Relaxed structures from a DFT study of these cases, among others:
- the reaction Ga(OCH3)2* + F* + CH3OH(g) → Ga(OCH3)3* + HF(g) at a top Ga atom (originally bonded to 5 F) on GaF3(01-12) at its fivefold site
- the reaction Ga(OCH3)3* → Ga vacancy + Ga(OCH3)3(g) at a top Ga atom (originally bonded to 5 F) on GaF3(01-12) at its fivefold site
- the reaction Ga* + 3 F* → Ga vacancy + GaF3(g) at a top Ga atom (originally bonded to 5 F) on GaF3(01-12) at its fivefold site
- the reaction Ga* + 3 F* + 3 CH3OH(g) → Ga vacancy + Ga(OCH3)3(g) + 3 HF(g) at a top Ga atom (originally bonded to 5 F) on GaF3(01-12) at its fivefold site
- the vacancy left by removing a top Ga atom (originally bonded to 5 F) and 3 F on GaF3(01-12) at its fivefold site
- the etch reaction GaF3(s) + 3 CH3OH(g) → Ga(OCH3)3(g) + 3 HF(g) of bulk GaF3 (R-3c)
- gaseous Ga(OCH3)3
- the reaction Ga(OCH3)2* + F* + Si(CH3)3(OCH3)(g) → Ga(OCH3)3* + SiF(CH3)3(g) at a top Ga atom (originally bonded to 5 F) on GaF3(01-12) at its fivefold site

They can include metastable forms and reference structures, such as a clean host or a free molecule. Learned potentials proposed many of the starting structures, and made any amorphous part.

A slab (C3F141Ga48H9O3), relaxed in r2SCAN+rVV10 with the first 56 atoms held:
204
Lattice="14.2072 0 0 0.9766 14.1736 0 0 0 30" pbc="T T F"
F 6.819 0.623 6
F 13.922 0.623 6
F 3.511 4.167 6.001
F 10.614 4.166 6
F 7.306 7.71 6
F 14.411 7.71 6
F 3.999 11.253 6
F 11.103 11.253 6
F 2.131 0.551 7.268
F 9.235 0.551 7.268
F 4.355 1.89 7.332
F 11.459 1.89 7.331
F 5.927 4.095 7.269
F 13.031 4.095 7.268
F 1.047 5.433 7.332
F 8.151 5.433 7.331
F 2.62 7.638 7.269
F 9.723 7.638 7.268
F 4.843 8.977 7.332
F 11.947 8.977 7.331
F 6.415 11.182 7.269
F 13.519 11.181 7.269
F 1.536 12.52 7.332
F 8.639 12.52 7.331
Ga 0.254 0.226 7.605
Ga 7.357 0.226 7.605
Ga 4.05 3.77 7.606
Ga 11.153 3.77 7.605
Ga 0.742 7.313 7.606
Ga 7.846 7.313 7.605
Ga 4.538 10.857 7.606
Ga 11.642 10.857 7.605
Ga 3.792 0.278 8.02
Ga 10.896 0.278 8.02
Ga 0.484 3.821 8.02
Ga 7.588 3.821 8.02
Ga 4.28 7.365 8.02
Ga 11.384 7.365 8.02
Ga 0.973 10.908 8.02
Ga 8.076 10.908 8.02
F 7.137 2.047 8.249
F 14.241 2.047 8.249
F 2.252 3.317 8.225
F 9.355 3.317 8.225
F 3.829 5.591 8.25
F 10.933 5.591 8.249
F 6.048 6.86 8.226
F 13.151 6.86 8.225
F 7.626 9.134 8.249
F 14.729 9.134 8.25
F 2.74 10.403 8.226
F 9.844 10.403 8.225
F 4.318 12.678 8.249
F 11.421 12.678 8.249
F 6.536 13.947 8.225
F 13.639 13.947 8.225
F 4.589 3.425 9.448
F 11.681 3.453 9.468
F 1.204 7.036 9.521
F 8.368 6.994 9.472
F 5.063 10.533 9.461
F 12.161 10.534 9.465
F 1.757 14.075 9.458
F 8.859 14.071 9.462
F 3.425 0.874 9.711
F 10.515 0.89 9.704
F 7.235 4.42 9.715
F 14.313 4.422 9.708
F 3.905 7.988 9.695
F 11.028 7.962 9.719
F 7.699 11.506 9.711
F 14.807 11.482 9.718
F 12.873 0.9 10.839
F 2.473 4.41 10.835
F 4.838 5.77 10.827
F 10.044 11.518 10.846
F 5.774 0.872 10.857
F 1.024 2.246 10.853
F 8.13 2.237 10.869
F 9.584 4.437 10.872
F 11.921 5.799 10.891
F 6.26 7.957 10.851
F 8.601 9.322 10.887
F 2.948 11.505 10.875
F 5.292 12.858 10.881
F 12.394 12.881 10.858
F 13.36 7.999 10.954
F 1.496 9.314 10.973
Ga 0.47 0.473 11.205
Ga 7.58 0.462 11.21
Ga 4.281 4.002 11.184
Ga 11.389 4.019 11.222
Ga 8.057 7.546 11.233
Ga 4.751 11.083 11.214
Ga 11.849 11.104 11.211
Ga 4.502 7.539 11.44
Ga 0.944 7.55 11.355
Ga 4.03 0.462 11.478
Ga 11.135 0.482 11.464
Ga 0.731 4.015 11.466
Ga 7.844 4.008 11.486
Ga 11.612 7.573 11.505
Ga 1.196 11.102 11.493
Ga 8.31 11.097 11.477
F 2.219 0.056 11.819
F 9.327 0.054 11.822
F 3.75 2.293 11.833
F 10.843 2.31 11.836
F 6.03 3.581 11.81
F 13.13 3.592 11.843
F 2.72 7.044 11.755
F 9.805 7.143 11.842
F 4.253 9.369 11.826
F 11.3 9.405 11.846
F 6.504 10.677 11.826
F 13.584 10.705 11.846
F 0.891 12.94 11.8
F 8.025 12.926 11.843
F 0.405 5.814 11.868
F 7.538 5.832 11.853
F 3.928 4.644 12.943
F 0.118 1.139 12.957
F 7.217 1.102 12.978
F 11.049 4.666 13.002
F 7.662 8.179 13.009
F 4.387 11.678 13.007
F 11.454 11.768 12.97
F 4.57 0.076 13.224
F 11.68 0.136 13.215
F 1.277 3.698 13.227
F 8.425 3.663 13.232
F 5.065 7.194 13.19
F 0.606 8.064 13.172
F 8.851 10.742 13.236
F 1.712 10.768 13.245
F 12.142 7.241 13.27
F 2.954 8.341 13.96
F 2.054 13.094 14.224
F 9.603 1.027 14.424
F 4.959 2.362 14.358
F 11.969 2.466 14.44
F 6.344 4.495 14.376
F 6.747 11.575 14.415
F 2.524 0.99 14.489
F 8.538 5.987 14.544
F 10.006 8.052 14.53
F 12.442 9.578 14.468
F 13.829 11.754 14.471
F 9.16 13.047 14.45
Ga 0.702 0.675 14.637
Ga 4.558 4.146 14.584
F 1.647 5.988 14.616
Ga 7.81 0.673 14.653
Ga 11.609 4.26 14.69
F 13.434 4.576 14.653
Ga 8.173 7.783 14.724
Ga 4.951 11.345 14.707
Ga 12.038 11.369 14.651
F 5.213 9.499 14.822
Ga 4.469 7.714 14.951
Ga 1.35 7.9 14.965
Ga 4.332 0.671 15.082
Ga 11.404 0.698 15.065
Ga 1.09 4.209 15.089
Ga 8.1 4.183 15.105
Ga 11.959 7.791 15.115
Ga 8.56 11.293 15.08
Ga 1.456 11.419 15.061
F 13.245 0.261 15.315
F 2.94 3.675 15.284
F 6.18 0.198 15.352
F 0.557 2.347 15.375
F 7.658 2.332 15.442
F 9.955 3.806 15.39
F 4.434 5.809 15.358
F 11.405 5.927 15.448
F 6.432 7.433 15.399
F 10.41 10.891 15.381
F 3.319 11.013 15.441
F 11.869 13.036 15.436
F 8.068 9.462 15.474
F 4.878 13.018 15.481
O 13.792 7.374 15.646
O 1.037 9.673 15.656
O 3.076 7.789 16.24
F 1.292 12.404 16.528
F 4.069 1.326 16.676
F 11.061 1.28 16.672
F 7.667 4.703 16.715
F 11.431 8.424 16.674
F 8.164 11.879 16.673
F 0.971 4.478 16.815
H 13.26 5.869 16.998
C 13.767 6.829 17.001
H 13.684 9.561 17.047
C 14.768 9.687 17.031
H 0.576 6.655 17.339
H 2.793 6.057 17.386
C 3.202 7.064 17.481
H 0.835 10.632 17.49
H 1.029 8.879 17.586
H 13.248 7.515 17.664
H 4.252 6.995 17.768
H 2.67 7.612 18.26

A slab (C3F141Ga48H9O3), relaxed in r2SCAN+rVV10 with the first 56 atoms held:
204
Lattice="14.2072 0 0 0.9766 14.1736 0 0 0 30" pbc="T T F"
F 6.819 0.623 6
F 13.922 0.623 6
F 3.511 4.167 6.001
F 10.614 4.166 6
F 7.306 7.71 6
F 14.411 7.71 6
F 3.999 11.253 6
F 11.103 11.253 6
F 2.131 0.551 7.268
F 9.235 0.551 7.268
F 4.355 1.89 7.332
F 11.459 1.89 7.331
F 5.927 4.095 7.269
F 13.031 4.095 7.268
F 1.047 5.433 7.332
F 8.151 5.433 7.331
F 2.62 7.638 7.269
F 9.723 7.638 7.268
F 4.843 8.977 7.332
F 11.947 8.977 7.331
F 6.415 11.182 7.269
F 13.519 11.181 7.269
F 1.536 12.52 7.332
F 8.639 12.52 7.331
Ga 0.254 0.226 7.605
Ga 7.357 0.226 7.605
Ga 4.05 3.77 7.606
Ga 11.153 3.77 7.605
Ga 0.742 7.313 7.606
Ga 7.846 7.313 7.605
Ga 4.538 10.857 7.606
Ga 11.642 10.857 7.605
Ga 3.792 0.278 8.02
Ga 10.896 0.278 8.02
Ga 0.484 3.821 8.02
Ga 7.588 3.821 8.02
Ga 4.28 7.365 8.02
Ga 11.384 7.365 8.02
Ga 0.973 10.908 8.02
Ga 8.076 10.908 8.02
F 7.137 2.047 8.249
F 14.241 2.047 8.249
F 2.252 3.317 8.225
F 9.355 3.317 8.225
F 3.829 5.591 8.25
F 10.933 5.591 8.249
F 6.048 6.86 8.226
F 13.151 6.86 8.225
F 7.626 9.134 8.249
F 14.729 9.134 8.25
F 2.74 10.403 8.226
F 9.844 10.403 8.225
F 4.318 12.678 8.249
F 11.421 12.678 8.249
F 6.536 13.947 8.225
F 13.639 13.947 8.225
F 4.57 3.439 9.463
F 11.688 3.448 9.464
F 1.224 7.022 9.509
F 8.367 6.988 9.453
F 5.056 10.529 9.462
F 12.169 10.537 9.463
F 1.761 14.077 9.462
F 8.861 14.076 9.462
F 3.425 0.879 9.711
F 10.521 0.889 9.704
F 7.22 4.423 9.709
F 14.339 4.392 9.73
F 3.88 7.969 9.702
F 11.036 7.985 9.705
F 7.698 11.514 9.707
F 14.813 11.47 9.726
F 12.883 0.89 10.838
F 6.242 7.966 10.812
F 10.049 11.528 10.841
F 5.777 0.882 10.854
F 8.126 2.245 10.866
F 1.039 2.251 10.927
F 2.463 4.424 10.891
F 9.578 4.429 10.855
F 4.806 5.777 10.853
F 11.928 5.794 10.86
F 13.371 8.009 10.947
F 8.602 9.333 10.862
F 2.937 11.493 10.879
F 5.298 12.863 10.858
F 12.405 12.88 10.856
F 1.483 9.302 10.989
Ga 0.477 0.462 11.209
Ga 7.582 0.469 11.212
Ga 4.274 4.002 11.213
Ga 11.387 4.019 11.212
Ga 8.043 7.557 11.199
Ga 4.751 11.09 11.212
Ga 11.849 11.107 11.208
Ga 0.946 7.539 11.315
Ga 4.038 0.461 11.477
Ga 11.14 0.481 11.464
Ga 0.73 4.018 11.53
Ga 7.836 4.018 11.476
Ga 4.503 7.553 11.452
Ga 11.605 7.567 11.477
Ga 1.196 11.094 11.513
Ga 8.312 11.104 11.472
F 2.227 0.037 11.815
F 9.331 0.059 11.822
F 3.744 2.291 11.842
F 10.85 2.308 11.828
F 6.024 3.59 11.818
F 7.521 5.843 11.83
F 2.707 7.106 11.833
F 9.796 7.111 11.759
F 4.223 9.38 11.831
F 11.302 9.404 11.827
F 6.502 10.682 11.82
F 0.907 12.922 11.827
F 8.023 12.934 11.836
F 13.129 3.596 11.862
F 14.592 5.837 11.855
F 13.586 10.702 11.855
F 7.634 8.194 12.947
F 0.114 1.08 12.964
F 7.222 1.113 12.98
F 3.911 4.638 12.983
F 11.036 4.653 12.979
F 4.381 11.739 12.975
F 11.476 11.781 12.968
F 4.596 0.1 13.221
F 11.686 0.141 13.215
F 8.399 3.682 13.224
F 5.062 7.204 13.19
F 12.159 7.222 13.215
F 0.607 7.998 13.213
F 8.871 10.769 13.222
F 1.239 3.897 13.341
F 1.698 10.677 13.27
F 10.006 8.16 14.139
F 2.05 12.993 14.319
F 9.611 1.041 14.442
F 4.886 2.402 14.426
F 11.995 2.469 14.432
F 6.311 4.514 14.413
F 5.347 9.529 14.425
F 12.371 9.576 14.449
F 6.787 11.656 14.391
F 2.519 0.93 14.456
F 8.643 5.999 14.487
F 2.934 8.011 14.467
F 13.861 11.628 14.528
F 9.166 13.078 14.464
Ga 0.708 0.59 14.63
Ga 4.507 4.193 14.649
Ga 8.262 7.805 14.63
Ga 4.995 11.332 14.648
Ga 7.811 0.702 14.662
Ga 11.571 4.254 14.682
F 13.379 4.642 14.694
Ga 12.043 11.381 14.654
Ga 1.03 7.769 15.004
Ga 4.736 7.771 15.016
Ga 11.716 7.831 15.023
Ga 4.319 0.656 15.09
Ga 11.424 0.713 15.068
Ga 8.095 4.222 15.088
Ga 1.481 11.262 15.113
Ga 8.568 11.317 15.078
F 13.253 0.198 15.326
F 0.547 2.284 15.285
Ga 0.975 4.179 15.304
F 11.241 5.937 15.344
F 6.612 7.368 15.321
F 6.173 0.233 15.361
F 7.642 2.365 15.432
F 2.88 3.716 15.387
F 9.935 3.747 15.368
F 4.429 5.876 15.39
F 8.137 9.466 15.418
F 3.379 10.897 15.384
F 10.416 10.939 15.393
F 11.907 13.047 15.426
F 4.867 12.987 15.454
O 1.564 6.039 15.577
O 13.445 7.466 15.699
O 1.14 9.487 15.797
F 10.869 8.348 16.491
F 1.267 12.155 16.618
F 3.992 1.263 16.69
F 11.094 1.292 16.677
F 7.719 4.766 16.699
F 4.465 8.331 16.661
F 8.155 11.878 16.675
C 2.196 6.136 16.906
H 2.855 7 16.924
F 0.492 4.055 17.001
C 13.305 6.912 17.046
H 2.783 5.244 17.091
H 13.707 5.904 17.079
C 1.486 9.459 17.225
H 12.253 6.897 17.313
H 2.545 9.677 17.346
H 1.283 8.469 17.62
H 1.432 6.2 17.674
H 0.88 10.196 17.743
H 13.806 7.561 17.76
